Relaxed crystal structures

BiTaO3 (Fd-3m), relaxed in r2SCAN:
{"group": "Fd-3m", "origin": 2, "cell": {"a": 10.621}, "sites": [["Ta", "16c", 0, 0, 0], ["Bi", "16d", 0.5, 0.5, 0.5], ["O", "48f", 0.3112, 0.125, 0.125]]}

BiNb2O6 (Pnma), relaxed in r2SCAN:
{"group": "Pnma", "cell": {"a": 11.341, "b": 7.685, "c": 5.378}, "sites": [["Bi", "4c", 0.036, 0.25, 0.5642], ["Nb", "8d", 0.1436, 0.9961, 0.039], ["O", "8d", 0.976, 0.0323, 0.2346], ["O", "8d", 0.2127, 0.0557, 0.371], ["O", "4c", 0.1411, 0.25, 0.9406], ["O", "4c", 0.1177, 0.75, 0.1605]]}

BiNb2O6 (Pmc21), relaxed in r2SCAN:
{"group": "Pmc2_1", "cell": {"a": 8.155, "b": 5.454, "c": 5.559}, "sites": [["Bi", "2a", 0, 0.7487, 0.95], ["Nb", "4c", 0.2702, 0.2528, 0.0104], ["O", "2a", 0, 0.3263, 0.0481], ["O", "2b", 0.5, 0.2019, 0.0056], ["O", "4c", 0.1981, 0.9758, 0.2455], ["O", "4c", 0.2638, 0.4549, 0.3174]]}

BiNb2O6 (R3), relaxed in r2SCAN:
{"group": "R3", "cell": {"a": 5.589, "c": 13.9}, "sites": [["Bi", "3a", 0, 0, 0], ["Nb", "3a", 0, 0, 0.2195], ["Nb", "3a", 0, 0, 0.713], ["O", "9b", 0.439, -0.0019, 0.9632], ["O", "9b", 0.9865, 0.5376, 0.4558]]}

BiTi2O4 (C2/m), relaxed in r2SCAN:
{"group": "C2/m", "cell": {"a": 4.78, "b": 22.235, "c": 4.778, "beta": 102.1}, "sites": [["Bi", "4i", 0.1954, 0, 0.3047], ["Ti", "4g", 0, 0.2004, 0], ["Ti", "4h", 0, 0.2996, 0.5], ["O", "8j", 0.2498, 0.2277, 0.7498], ["O", "8j", 0.2496, 0.3462, 0.7504]]}

BiTi2O4 (C2/c), relaxed in r2SCAN:
{"group": "C2/c", "cell": {"a": 4.794, "b": 40.279, "c": 4.795, "beta": 101.1}, "sites": [["Bi", "8f", 0.2037, 0.2132, 0.0463], ["Ti", "4e", 0, 0.0476, 0.25], ["Ti", "4e", 0, 0.4524, 0.25], ["Ti", "4e", 0, 0.6027, 0.25], ["Ti", "4e", 0, 0.8973, 0.25], ["O", "8f", 0.25, 0.0228, 0.5], ["O", "8f", 0.25, 0.063, 0], ["O", "8f", 0.2496, 0.128, 0.0004], ["O", "8f", 0.2498, 0.4123, 0.4998]]}

BiTi2O4 (Cc), relaxed in r2SCAN:
{"group": "Cc", "cell": {"a": 4.787, "b": 38.725, "c": 4.79, "beta": 101.43}, "sites": [["Bi", "4a", 0.649, 0.2191, 0.071], ["Bi", "4a", 0.2435, 0.2046, 0.4757], ["Ti", "4a", -0.027, 0.0499, 0.2459], ["Ti", "4a", -0.0271, 0.4501, 0.2458], ["Ti", "4a", -0.027, 0.607, 0.2458], ["Ti", "4a", -0.0271, 0.8928, 0.2459], ["O", "4a", 0.223, 0.0239, 0.4959], ["O", "4a", 0.723, 0.024, -0.0042], ["O", "4a", 0.2231, 0.066, -0.004], ["O", "4a", 0.7229, 0.066, 0.4957], ["O", "4a", 0.2234, 0.1337, -0.0036], ["O", "4a", 0.7225, 0.1337, 0.4954], ["O", "4a", 0.2231, 0.4085, 0.4957], ["O", "4a", 0.7228, 0.4085, -0.004]]}

BiV2O4 (Cc), relaxed in r2SCAN:
{"group": "Cc", "cell": {"a": 4.778, "b": 38.325, "c": 4.776, "beta": 102.09}, "sites": [["Bi", "4a", 0.676, 0.2193, 0.075], ["Bi", "4a", 0.2724, 0.2032, 0.4785], ["V", "4a", -0.0074, 0.0519, 0.2415], ["V", "4a", -0.0077, 0.4481, 0.2416], ["V", "4a", 0.0821, 0.6078, 0.3308], ["V", "4a", 0.0819, 0.892, 0.3312], ["O", "4a", 0.2695, 0.0258, 0.5188], ["O", "4a", 0.7697, 0.0259, 0.0186], ["O", "4a", 0.2769, 0.0668, 0.0259], ["O", "4a", 0.7763, 0.0667, 0.5255], ["O", "4a", 0.3058, 0.1347, 0.0544], ["O", "4a", 0.8044, 0.1346, 0.5541], ["O", "4a", 0.3018, 0.4064, 0.5505], ["O", "4a", 0.8013, 0.4064, 0.0507]]}

BiTi3O6 (P-1), relaxed in r2SCAN:
{"group": "P-1", "cell": {"a": 4.753, "b": 7.094, "c": 18.186, "alpha": 89.66, "beta": 92.83, "gamma": 96.84}, "sites": [["Bi", "2i", 0.2505, 0.0712, 0.4525], ["Bi", "2i", 0.7511, 0.5782, 0.4543], ["Ti", "2i", 0.1038, 0.1666, 0.1085], ["Ti", "2i", 0.7705, 0.5, 0.1085], ["Ti", "2i", 0.4371, 0.8333, 0.1085], ["Ti", "2i", 0.96, 0.8333, 0.2302], ["Ti", "2i", 0.6265, 0.1665, 0.2299], ["Ti", "2i", 0.2935, 0.5001, 0.23], ["O", "2i", 0.2597, -0.0001, 0.0523], ["O", "2i", 0.9266, 0.3334, 0.0523], ["O", "2i", 0.5933, 0.6667, 0.0523], ["O", "2i", 0.7766, 0, 0.1422], ["O", "2i", 0.4435, 0.3334, 0.1421], ["O", "2i", 0.1104, 0.6666, 0.1422], ["O", "2i", 0.2867, 0.0001, 0.197], ["O", "2i", 0.9539, 0.3333, 0.1971], ["O", "2i", 0.6209, 0.6666, 0.197], ["O", "2i", 0.8032, -0.0002, 0.2872], ["O", "2i", 0.4711, 0.3334, 0.2871], ["O", "2i", 0.1387, 0.6671, 0.2872]]}

Bi4Ti9O18 (P-1), relaxed in r2SCAN:
{"group": "P-1", "cell": {"a": 4.742, "b": 7.096, "c": 30.2, "alpha": 92.58, "beta": 91.25, "gamma": 96.66}, "sites": [["Bi", "2i", 0.344, 0.001, 0.2712], ["Bi", "2i", 0.8498, 0.4918, 0.2747], ["Bi", "2i", 0.8349, 0.8625, 0.3273], ["Bi", "2i", 0.3406, 0.3534, 0.3309], ["Ti", "2i", 0.0947, 0.1801, 0.0656], ["Ti", "2i", 0.7615, 0.5134, 0.0656], ["Ti", "2i", 0.4281, 0.8468, 0.0656], ["Ti", "2i", 0.941, 0.8619, 0.1387], ["Ti", "2i", 0.6073, 0.1951, 0.1388], ["Ti", "2i", 0.2741, 0.5283, 0.1386], ["Ti", "2i", 0.0772, 0.1592, 0.4634], ["Ti", "2i", 0.4104, 0.826, 0.4636], ["Ti", "2i", 0.7435, 0.4924, 0.4635], ["O", "2i", 0.2556, 0.0065, 0.0316], ["O", "2i", 0.922, 0.3398, 0.0316], ["O", "2i", 0.5889, 0.6732, 0.0316], ["O", "2i", 0.7651, 0.0176, 0.0859], ["O", "2i", 0.4314, 0.351, 0.0858], ["O", "2i", 0.0984, 0.6843, 0.0858], ["O", "2i", 0.271, 0.0243, 0.1188], ["O", "2i", 0.937, 0.3577, 0.1188], ["O", "2i", 0.6042, 0.6911, 0.1189], ["O", "2i", 0.7812, 0.0359, 0.1732], ["O", "2i", 0.4464, 0.3689, 0.1732], ["O", "2i", 0.1137, 0.7021, 0.1732], ["O", "2i", 0.238, -0.0147, 0.429], ["O", "2i", 0.5709, 0.6522, 0.4291], ["O", "2i", 0.9034, 0.3184, 0.429], ["O", "2i", 0.7473, -0.0033, 0.4835], ["O", "2i", 0.0804, 0.6632, 0.4835], ["O", "2i", 0.4136, 0.33, 0.4835]]}

LuBiO2 (R-3m), relaxed in PBEsol:
{"group": "R-3m", "cell": {"a": 3.408, "c": 20.598}, "sites": [["Lu", "3a", 0, 0, 0], ["Bi", "3b", 0, 0, 0.5], ["O", "6c", 0, 0, 0.3845]]}

Bi4Ti9O18 (P-1), relaxed in PBEsol:
{"group": "P-1", "cell": {"a": 4.731, "b": 7.06, "c": 29.829, "alpha": 92.46, "beta": 91.81, "gamma": 96.54}, "sites": [["Bi", "2i", 0.3511, 0.0026, 0.272], ["Bi", "2i", 0.8468, 0.4886, 0.277], ["Bi", "2i", 0.8445, 0.8654, 0.3288], ["Bi", "2i", 0.3401, 0.3514, 0.3338], ["Ti", "2i", 0.0993, 0.1804, 0.0691], ["Ti", "2i", 0.7661, 0.5137, 0.0692], ["Ti", "2i", 0.4328, 0.8471, 0.0691], ["Ti", "2i", 0.95, 0.8617, 0.1427], ["Ti", "2i", 0.6162, 0.195, 0.1427], ["Ti", "2i", 0.2831, 0.5282, 0.1425], ["Ti", "2i", 0.0752, 0.1594, 0.4633], ["Ti", "2i", 0.4082, 0.8261, 0.4634], ["Ti", "2i", 0.7413, 0.4927, 0.4633], ["O", "2i", 0.2581, 0.0069, 0.0345], ["O", "2i", 0.9246, 0.3402, 0.0345], ["O", "2i", 0.5914, 0.6735, 0.0346], ["O", "2i", 0.7709, 0.0177, 0.0895], ["O", "2i", 0.4373, 0.3511, 0.0894], ["O", "2i", 0.1042, 0.6845, 0.0895], ["O", "2i", 0.2787, 0.0244, 0.1228], ["O", "2i", 0.945, 0.3576, 0.1228], ["O", "2i", 0.612, 0.6912, 0.1229], ["O", "2i", 0.792, 0.0356, 0.1779], ["O", "2i", 0.4589, 0.3693, 0.1778], ["O", "2i", 0.1245, 0.7017, 0.1779], ["O", "2i", 0.2323, -0.0149, 0.4282], ["O", "2i", 0.5668, 0.6527, 0.4281], ["O", "2i", 0.8994, 0.3188, 0.4282], ["O", "2i", 0.7462, -0.0031, 0.4834], ["O", "2i", 0.0794, 0.6632, 0.4833], ["O", "2i", 0.4128, 0.33, 0.4834]]}

Bi4Ti9O18 (Pmmm), relaxed in r2SCAN:
{"group": "Pmmm", "cell": {"a": 2.997, "b": 6.468, "c": 43.914}, "sites": [["Bi", "4u", 0, 0.2512, 0.3897], ["Bi", "4u", 0, 0.2511, 0.4606], ["Ti", "1a", 0, 0, 0], ["Ti", "1f", 0.5, 0.5, 0], ["Ti", "2r", 0, 0.5, 0.0728], ["Ti", "2s", 0.5, 0, 0.0747], ["Ti", "2q", 0, 0, 0.1492], ["Ti", "2t", 0.5, 0.5, 0.1453], ["Ti", "2r", 0, 0.5, 0.2188], ["Ti", "2s", 0.5, 0, 0.2251], ["Ti", "2q", 0, 0, 0.3004], ["Ti", "2t", 0.5, 0.5, 0.2914], ["O", "2m", 0, 0.306, 0], ["O", "4u", 0, 0.1966, 0.0739], ["O", "4u", 0, 0.3064, 0.1478], ["O", "4u", 0, 0.1983, 0.2222], ["O", "4u", 0, 0.3119, 0.2993], ["O", "2s", 0.5, 0, 0.0289], ["O", "2t", 0.5, 0.5, 0.0449], ["O", "2t", 0.5, 0.5, 0.1025], ["O", "2s", 0.5, 0, 0.1188], ["O", "2s", 0.5, 0, 0.1767], ["O", "2t", 0.5, 0.5, 0.1929], ["O", "2t", 0.5, 0.5, 0.2509], ["O", "2s", 0.5, 0, 0.2673], ["O", "2s", 0.5, 0, 0.3249]]}

Bi4Ti9O18 (P-1), relaxed in r2SCAN:
{"group": "P-1", "cell": {"a": 4.754, "b": 7.118, "c": 28.678, "alpha": 91.34, "beta": 85.23, "gamma": 96.69}, "sites": [["Bi", "2i", 0.108, 0.9659, 0.3918], ["Bi", "2i", 0.6089, 0.4567, 0.394], ["Bi", "2i", 0.5653, 0.8166, 0.4495], ["Bi", "2i", 0.0661, 0.3123, 0.4526], ["Ti", "2i", 0.8977, 0.8355, 0.0386], ["Ti", "2i", 0.5644, 0.1688, 0.0386], ["Ti", "2i", 0.231, 0.5022, 0.0386], ["Ti", "2i", -0.0033, 0.1765, 0.1762], ["Ti", "2i", 0.6635, 0.5098, 0.1762], ["Ti", "2i", 0.3301, 0.8432, 0.1762], ["Ti", "2i", 0.7924, 0.8476, 0.2532], ["Ti", "2i", 0.4587, 0.1807, 0.2532], ["Ti", "2i", 0.1256, 0.514, 0.2531], ["O", "2i", 0.2414, 1.001, 0.0175], ["O", "2i", 0.9081, 0.3343, 0.0175], ["O", "2i", 0.5748, 0.6676, 0.0175], ["O", "2i", 0.7135, 1.0041, 0.0743], ["O", "2i", 0.3801, 0.3375, 0.0743], ["O", "2i", 0.0468, 0.6708, 0.0743], ["O", "2i", 0.181, 1.0079, 0.1405], ["O", "2i", 0.8475, 0.3411, 0.1405], ["O", "2i", 0.5143, 0.6745, 0.1405], ["O", "2i", 0.653, 1.011, 0.1975], ["O", "2i", 0.3194, 0.3444, 0.1975], ["O", "2i", 0.9864, 0.6777, 0.1975], ["O", "2i", 0.136, 1.0129, 0.2323], ["O", "2i", 0.8021, 0.3463, 0.2324], ["O", "2i", 0.4693, 0.6797, 0.2324], ["O", "2i", 0.6086, 1.0165, 0.2896], ["O", "2i", 0.2739, 0.3495, 0.2895], ["O", "2i", 0.9413, 0.6828, 0.2895]]}
